Relaxed structures: R-3c TeO3(01-12) on P42/mnm MnF2(100)

2 cells of TeO3(01-12) on 3 of MnF2(100), with [2-1-10] along [010]; the film is strained by −1.0% and −4.8% in the plane and −0.5% along its normal. The learned potential PET-MAD placed the film on the substrate, for up to three pairs of terminations. DFT then relaxed up to 6 Å on each side of the interface, with the rest of the substrate held and the rest of the film rigid, and the same atoms of each slab alone.

The interface (48 F, 24 Mn, 72 O and 24 Te atoms), relaxed in r2SCAN+rVV10:
168
Lattice="0 4.8354 0 -9.869 0 0 0 0 56" pbc="T T F"
F -6.579 1.47 7.55
F -3.29 1.47 7.55
F 0 1.47 7.55
Mn -8.224 2.418 8.498
Mn -4.935 2.418 8.498
Mn -1.645 2.418 8.498
F -6.579 3.366 9.446
F -3.29 3.366 9.446
F 0 3.366 9.446
F -8.224 0.948 9.967
F -4.935 0.948 9.967
F -1.645 0.948 9.967
Mn -6.579 0 10.915
Mn -3.29 0 10.915
Mn 0 0 10.915
F -8.224 3.887 11.863
F -4.935 3.887 11.863
F -1.645 3.887 11.863
F -6.579 1.47 12.385
F -3.29 1.47 12.385
F 0 1.47 12.385
Mn -8.224 2.418 13.333
Mn -4.935 2.418 13.333
Mn -1.645 2.418 13.333
F -6.579 3.366 14.281
F -3.29 3.366 14.281
F 0 3.366 14.281
F -8.224 0.948 14.803
F -4.935 0.948 14.803
F -1.645 0.948 14.803
Mn -6.579 0 15.751
Mn -3.29 0 15.751
Mn 0 0 15.751
F -8.224 3.887 16.699
F -4.935 3.887 16.699
F -1.645 3.887 16.699
F -6.579 1.47 17.22
F -3.29 1.47 17.22
F 0 1.47 17.22
Mn -8.224 2.418 18.168
Mn -4.935 2.418 18.168
Mn -1.645 2.418 18.168
F -6.579 3.366 19.116
F -3.29 3.366 19.116
F 0 3.366 19.116
F -8.224 0.948 19.638
F -4.935 0.948 19.638
F -1.645 0.948 19.638
Mn -6.579 0 20.586
Mn -3.29 0 20.586
Mn 0 0 20.586
F -4.987 3.82 21.424
F -1.594 3.822 21.434
F -8.23 3.834 21.56
F -3.297 1.47 22.033
F -6.582 1.413 22.138
F -0.025 1.401 22.16
Mn -4.963 2.473 22.974
Mn -1.641 2.47 22.983
Mn -8.235 2.341 23.088
F -3.3 3.654 23.436
F -9.829 3.366 24.034
F -6.645 3.366 24.016
F -4.731 0.974 24.406
F -1.96 1.047 24.478
F -8.231 0.841 24.616
Mn -3.332 4.776 25.143
Mn -6.483 4.749 25.578
Mn -0.095 4.75 25.586
F -4.618 3.61 25.671
F -1.996 3.676 25.676
F -8.185 4.509 26.918
O -5.589 0.906 26.972
O -0.875 0.926 27.027
O -8.841 2.412 28.152
O -3.881 2.373 28.195
O -6.4 3.16 28.155
O -1.401 3.189 28.25
Te -5.488 1.522 28.708
Te -0.594 1.554 28.74
Te -3.035 4.018 28.815
Te -7.963 3.925 28.877
O -7.157 0.749 29.248
O -9.548 4.792 29.309
O -4.693 4.786 29.422
O -2.151 0.787 29.467
O -5.344 2.243 30.518
O -0.325 2.256 30.539
O -7.765 3.226 30.593
O -2.855 3.273 30.559
O -8.473 0.71 31.781
O -3.538 0.731 31.795
O -6.013 4.786 31.776
O -1.06 4.78 31.789
Te -5.143 1.557 32.305
Te -0.207 1.554 32.314
Te -2.67 3.971 32.331
Te -7.602 3.972 32.358
O -6.757 2.356 32.853
O -1.823 2.356 32.853
O -9.204 3.148 32.886
O -4.27 3.148 32.886
O -5.035 0.838 34.103
O -0.101 0.838 34.103
O -7.416 4.701 34.098
O -2.482 4.701 34.098
O -8.181 2.374 35.309
O -3.247 2.374 35.309
O -5.693 3.171 35.344
O -0.758 3.171 35.344
Te -9.788 1.556 35.867
Te -4.853 1.556 35.867
Te -7.323 3.971 35.863
Te -2.388 3.971 35.863
O -6.461 0.73 36.417
O -1.526 0.73 36.417
O -8.949 4.774 36.384
O -4.014 4.774 36.384
O -9.608 2.284 37.629
O -4.673 2.284 37.629
O -7.227 3.256 37.634
O -2.292 3.256 37.634
O -5.438 4.792 38.84
O -0.504 4.792 38.84
O -7.884 0.753 38.875
O -2.95 0.753 38.875
Te -9.514 1.554 39.394
Te -4.58 1.554 39.394
Te -7.045 3.974 39.398
Te -2.11 3.974 39.398
O -6.206 2.356 39.915
O -1.271 2.356 39.915
O -8.653 3.148 39.948
O -3.718 3.148 39.948
O -9.419 0.838 41.165
O -4.484 0.838 41.165
O -6.865 4.701 41.16
O -1.93 4.701 41.16
O -7.63 2.374 42.371
O -2.695 2.374 42.371
O -5.141 3.171 42.406
O -0.206 3.171 42.406
Te -9.24 1.548 42.895
Te -4.305 1.548 42.895
Te -6.76 3.969 42.99
Te -1.825 3.969 42.99
O -5.9 0.755 43.54
O -0.966 0.755 43.54
O -8.38 4.805 43.518
O -3.445 4.805 43.518
O -9.059 2.358 44.637
O -4.124 2.358 44.637
O -6.587 3.281 44.824
O -1.653 3.281 44.824
O -7.268 0.709 45.903
O -2.333 0.709 45.903
O -9.656 4.73 46.025
O -4.721 4.73 46.025
Te -8.871 1.59 46.315
Te -3.937 1.59 46.315
Te -6.394 3.983 46.698
Te -1.459 3.983 46.698
O -5.495 2.273 47.124
O -0.561 2.273 47.124
O -7.983 2.978 47.245
O -3.049 2.978 47.245
O -6.309 4.673 48.356
O -1.374 4.673 48.356

The strained slab of R-3c TeO3(01-12) alone (72 O and 24 Te atoms), relaxed in r2SCAN+rVV10:
96
Lattice="0 4.8354 0 -9.869 0 0 0 0 34.56" pbc="T T F"
O -5.69 0.66 6.591
O -0.745 0.665 6.59
O -8.918 2.359 7.726
O -3.982 2.361 7.732
O -6.476 3.057 7.849
O -1.541 3.062 7.853
Te -5.58 1.348 8.221
Te -0.646 1.351 8.221
Te -8.03 3.751 8.614
Te -3.096 3.755 8.618
O -7.236 0.591 8.921
O -2.301 0.594 8.927
O -9.615 4.639 9.016
O -4.683 4.638 9.022
O -5.388 2.036 10.118
O -0.451 2.036 10.119
O -7.853 2.996 10.29
O -2.921 2.995 10.291
O -8.542 0.509 11.434
O -3.607 0.509 11.434
O -6.088 4.58 11.413
O -1.152 4.579 11.415
Te -5.217 1.361 11.92
Te -0.282 1.361 11.92
Te -7.672 3.775 12.027
Te -2.737 3.775 12.027
O -6.827 2.156 12.503
O -1.893 2.156 12.503
O -9.274 2.948 12.536
O -4.34 2.948 12.536
O -7.486 4.501 13.748
O -2.552 4.501 13.748
O -5.106 0.638 13.753
O -0.171 0.638 13.753
O -8.252 2.174 14.959
O -3.317 2.174 14.959
O -5.763 2.97 14.994
O -0.828 2.97 14.994
Te -9.858 1.356 15.517
Te -4.923 1.356 15.517
Te -7.393 3.771 15.513
Te -2.458 3.771 15.513
O -9.019 4.574 16.034
O -4.084 4.574 16.034
O -6.531 0.53 16.067
O -1.597 0.53 16.067
O -9.678 2.083 17.279
O -4.743 2.083 17.279
O -7.297 3.055 17.284
O -2.363 3.055 17.284
O -7.954 0.553 18.525
O -3.02 0.553 18.525
O -5.509 4.592 18.49
O -0.574 4.592 18.49
Te -9.584 1.353 19.044
Te -4.65 1.353 19.044
Te -7.115 3.774 19.048
Te -2.181 3.774 19.048
O -6.276 2.156 19.565
O -1.341 2.156 19.565
O -8.723 2.948 19.598
O -3.788 2.948 19.598
O -9.489 0.638 20.815
O -4.554 0.638 20.815
O -6.935 4.501 20.81
O -2 4.501 20.81
O -7.7 2.174 22.021
O -2.766 2.174 22.021
O -5.211 2.97 22.056
O -0.277 2.97 22.056
Te -9.31 1.348 22.545
Te -4.375 1.348 22.545
Te -6.83 3.769 22.64
Te -1.896 3.769 22.64
O -5.971 0.555 23.19
O -1.036 0.555 23.19
O -8.45 4.605 23.168
O -3.516 4.605 23.168
O -9.129 2.158 24.288
O -4.195 2.158 24.288
O -6.657 3.081 24.474
O -1.723 3.081 24.474
O -7.338 0.509 25.553
O -2.404 0.509 25.553
O -9.726 4.53 25.676
O -4.792 4.53 25.676
Te -8.941 1.39 25.965
Te -4.007 1.39 25.965
Te -6.464 3.783 26.348
Te -1.529 3.783 26.348
O -5.565 2.073 26.775
O -0.631 2.073 26.775
O -8.053 2.778 26.895
O -3.119 2.778 26.895
O -6.379 4.473 28.006
O -1.444 4.473 28.006
